Relaxed structures from a DFT study of the aqueous equilibrium [As(OH)3] + H4SiO4 ⇌ [As(H3SiO4)(OH)2] + H2O; ligand, in any protonation state: silicate

They can include metastable forms and fragments. Learned potentials proposed many of the starting structures.

A dissolved species (4 H, 4 O and 1 Si atoms, singlet), relaxed in B3LYP-D4 in a continuum of water:
9
pbc="F F F"
O 0.889 0.243 1.366
Si 0.128 0.05 -0.068
O 0.539 -1.313 -0.873
O 0.655 1.212 -1.085
O -1.474 0.108 0.265
H 0.269 -2.171 -0.513
H -2.109 -0.093 -0.44
H 0.523 -0.174 2.16
H 0.579 2.139 -0.812

A dissolved species with 12 outer waters (28 H, 16 O and 1 Si atoms, singlet), relaxed in B3LYP-D4 in a continuum of water:
45
pbc="F F F"
O 0.335 1.219 -1.228
Si 0.628 0.106 -0.076
O 1.673 -1.064 -0.543
O -0.791 -0.625 0.279
O 1.292 0.868 1.217
H -1.633 -0.089 0.23
H 1.368 -1.624 -1.314
H 1.525 0.311 2.024
H 0.981 1.963 -1.406
O -3.001 0.821 -0.019
H -3.697 0.722 0.648
H -2.718 1.778 0.013
O -0.726 -0.172 -3.458
H -0.336 0.426 -2.786
H -1.665 -0.267 -3.168
O 0.566 -2.456 -2.555
H 0.082 -1.703 -2.976
H -0.105 -2.882 -1.978
O 0.225 -4.535 1.501
H -0.306 -4.512 2.312
H -0.343 -4.109 0.814
O 3.379 2.667 0.712
H 3.33 3.383 1.363
H 2.688 2.025 0.99
O -2.052 3.33 0.036
H -1.332 3.337 0.716
H -2.681 4.009 0.324
O -1.17 -3.222 -0.479
H -2.11 -3.428 -0.595
H -1.134 -2.279 -0.18
O 2.08 3.175 -1.645
H 2.606 3.121 -0.807
H 1.648 4.043 -1.618
O 1.947 -0.69 3.234
H 2.101 -1.537 2.732
H 1.195 -0.871 3.818
O 2.378 -2.786 1.574
H 2.212 -2.245 0.772
H 1.627 -3.427 1.593
O -0.014 3.254 1.87
H -0.358 3.192 2.773
H 0.461 2.405 1.72
O -3.332 -0.378 -2.503
H -3.55 -1.303 -2.314
H -3.273 0.052 -1.617

A dissolved species with 12 outer waters (28 H, 16 O and 1 Si atoms, singlet), relaxed in B3LYP-D4 in a continuum of water:
45
pbc="F F F"
O 0.02 -0.45 -1.158
Si -0.499 -0.593 0.385
O -0.052 -1.992 1.096
O -2.136 -0.526 0.367
O 0.173 0.633 1.241
H -2.519 0.292 -0.067
H -0.494 -2.854 0.842
H 0.082 0.632 2.244
H 0.934 -0.072 -1.349
O 2.546 -2.076 1.979
H 2.994 -2.916 1.799
H 1.629 -2.17 1.626
O 2.365 0.643 -1.633
H 2.748 0.633 -0.724
H 2.076 1.574 -1.783
O -0.242 2.568 -4.296
H -0.744 1.788 -3.952
H 0.297 2.222 -5.023
O -3.607 -2.817 -0.075
H -3.153 -1.949 0.04
H -3.908 -2.824 -0.996
O 2.112 -1.051 4.485
H 1.866 -1.763 5.096
H 2.314 -1.503 3.63
O 0.007 0.556 3.859
H 0.159 1.42 4.27
H 0.771 -0.011 4.145
O 1.226 3.129 -2.086
H 0.732 2.987 -2.936
H 1.76 3.927 -2.22
O 3.011 0.556 1.072
H 2.061 0.758 1.203
H 3.061 -0.387 1.338
O -1.328 -4.227 0.456
H -2.199 -3.835 0.191
H -0.978 -4.638 -0.349
O -0.614 3.059 0.011
H 0.029 3.145 -0.729
H -0.279 2.299 0.532
O -1.615 0.525 -3.113
H -2.004 -0.186 -3.645
H -1.019 0.082 -2.458
O -2.871 1.719 -0.906
H -2.593 1.395 -1.79
H -2.121 2.297 -0.617

A dissolved species with 12 outer waters (28 H, 16 O and 1 Si atoms, singlet), relaxed in B3LYP-D4 in a continuum of water:
45
pbc="F F F"
O -0.838 -0.342 -1.766
Si -0.595 -0.858 -0.23
O 0.038 -2.355 -0.14
O -2.041 -0.846 0.538
O 0.477 0.174 0.451
H -2.473 0.053 0.613
H -0.515 -3.162 -0.354
H 0.73 0.096 1.435
H -0.092 0.109 -2.246
O -0.347 2.808 0.633
H -0.032 1.88 0.541
H -0.326 3.139 -0.296
O 1.193 0.172 2.922
H 2.044 -0.333 2.918
H 1.42 1.129 2.978
O -3.684 -3.058 0.373
H -3.167 -2.227 0.499
H -3.954 -3.326 1.265
O -0.425 3.296 -2.116
H 0.206 2.614 -2.431
H -1.298 2.862 -2.232
O 2.863 0.357 -0.899
H 3.5 0.991 -0.538
H 2.069 0.411 -0.316
O -1.552 -4.419 -0.668
H -2.383 -4.06 -0.264
H -1.333 -5.208 -0.15
O -2.969 1.678 0.578
H -2.136 2.178 0.733
H -3.097 1.757 -0.394
O 2.857 -2.33 0.118
H 3.027 -1.475 -0.328
H 1.885 -2.443 0.042
O 1.431 2.952 2.788
H 2.294 3.31 2.53
H 0.859 3.067 1.994
O 3.414 -1.413 2.654
H 3.442 -2.155 3.277
H 3.217 -1.821 1.772
O 1.155 1.072 -2.904
H 1.922 0.867 -2.315
H 1.448 0.884 -3.809
O -2.726 1.646 -2.196
H -3.354 1.485 -2.916
H -2.156 0.845 -2.144

A dissolved species (1 As, 5 H, 6 O and 1 Si atoms, singlet), relaxed in B3LYP-D4 in a continuum of water:
13
pbc="F F F"
As 0.238 -1.159 -1.693
O -0.025 0.524 -1.034
Si -0.16 1.116 0.489
O -1.059 2.48 0.505
O -0.805 -0.051 1.443
O 1.265 1.657 1.084
O -0.862 -2.023 -0.519
O 1.637 -1.601 -0.633
H 1.994 1.023 1.157
H -1.984 2.424 0.223
H -0.971 -0.897 0.972
H -1.736 -2.15 -0.927
H 2.467 -1.343 -1.068

A dissolved species (1 As, 5 H, 6 O and 1 Si atoms, singlet), relaxed in B3LYP-D4 in a continuum of water:
13
pbc="F F F"
As -0.51 1.147 1.605
O -0.329 1.102 -0.194
Si 0.127 -0.042 -1.278
O -0.177 -1.516 -0.634
O 1.691 0.115 -1.73
O -0.644 0.177 -2.702
O -1.056 -0.598 1.812
O 1.231 0.726 1.868
H -0.55 -1.475 0.276
H 2.374 0.047 -1.046
H -1.607 0.08 -2.726
H -2.019 -0.626 1.949
H 1.469 0.864 2.801

A dissolved species (1 As, 5 H, 6 O and 1 Si atoms, singlet), relaxed in B3LYP-D4 in a continuum of water:
13
pbc="F F F"
As -0.789 1.248 1.406
O -0.81 -0.422 0.71
Si -0.022 -1.182 -0.511
O 0.504 -0.05 -1.57
O -0.991 -2.29 -1.22
O 1.202 -2.124 0.026
O -0.421 2.13 -0.166
O 0.961 1.129 1.853
H -1.795 -1.985 -1.665
H 1.937 -1.701 0.493
H 1.194 1.848 2.467
H 0.267 0.869 -1.308
H -1.237 2.529 -0.516

A dissolved species (1 As, 5 H, 6 O and 1 Si atoms, singlet), relaxed in B3LYP-D4 in a continuum of water:
13
pbc="F F F"
As -1.064 1.291 1.135
O -0.875 -0.464 0.717
Si 0.183 -1.174 -0.321
O -0.278 -0.888 -1.869
O 0.242 -2.79 -0.123
O 1.688 -0.624 0.012
O -0.961 1.768 -0.615
O 0.72 1.618 1.417
H -0.458 -3.338 -0.507
H 1.685 0.2 0.545
H 0.895 1.677 2.373
H -0.588 0.019 -2.036
H -1.191 2.706 -0.728

A dissolved species with 12 outer waters (1 As, 29 H, 18 O and 1 Si atoms, singlet), relaxed in B3LYP-D4 in a continuum of water:
49
pbc="F F F"
As -1.551 -0.648 1.49
O -1.514 -1.544 -0.077
Si -0.825 -1.492 -1.565
O -1.167 -0.061 -2.296
O -1.478 -2.699 -2.443
O 0.779 -1.774 -1.523
O -1.927 1.016 0.863
O 0.227 -0.361 1.515
H -2.467 -2.7 -2.527
H 1.433 -1.015 -1.408
H 0.533 0.054 2.37
H -0.595 0.742 -2.158
H -2.89 1.112 0.623
O -4.176 -2.44 -2.603
H -4.209 -1.454 -2.634
H -4.549 -2.734 -3.447
O 3.653 0.958 0.983
H 3.097 1.679 1.353
H 3.653 0.263 1.679
O 2.455 0.227 -1.368
H 2.867 0.454 -0.496
H 1.85 0.974 -1.577
O -0.26 3.061 0.464
H -0.764 3.888 0.495
H -0.913 2.334 0.665
O 1.363 0.74 3.705
H 2.169 0.183 3.629
H 1.602 1.581 3.254
O 1.944 2.898 2.066
H 1.14 3.028 1.503
H 2.236 3.783 2.33
O 0.444 2.053 -1.942
H 0.197 2.543 -1.115
H 0.482 2.712 -2.652
O 3.474 -0.967 3
H 4.212 -1.365 3.485
H 2.921 -1.717 2.654
O 1.664 -2.707 2.016
H 1.86 -3.183 1.176
H 1.091 -1.952 1.753
O -3.872 0.317 -2.491
H -2.883 0.3 -2.491
H -4.129 0.845 -3.262
O 2.018 -3.954 -0.444
H 2.925 -3.97 -0.783
H 1.581 -3.204 -0.917
O -4.493 1.182 0.038
H -4.354 0.934 -0.909
H -4.859 2.079 0.018
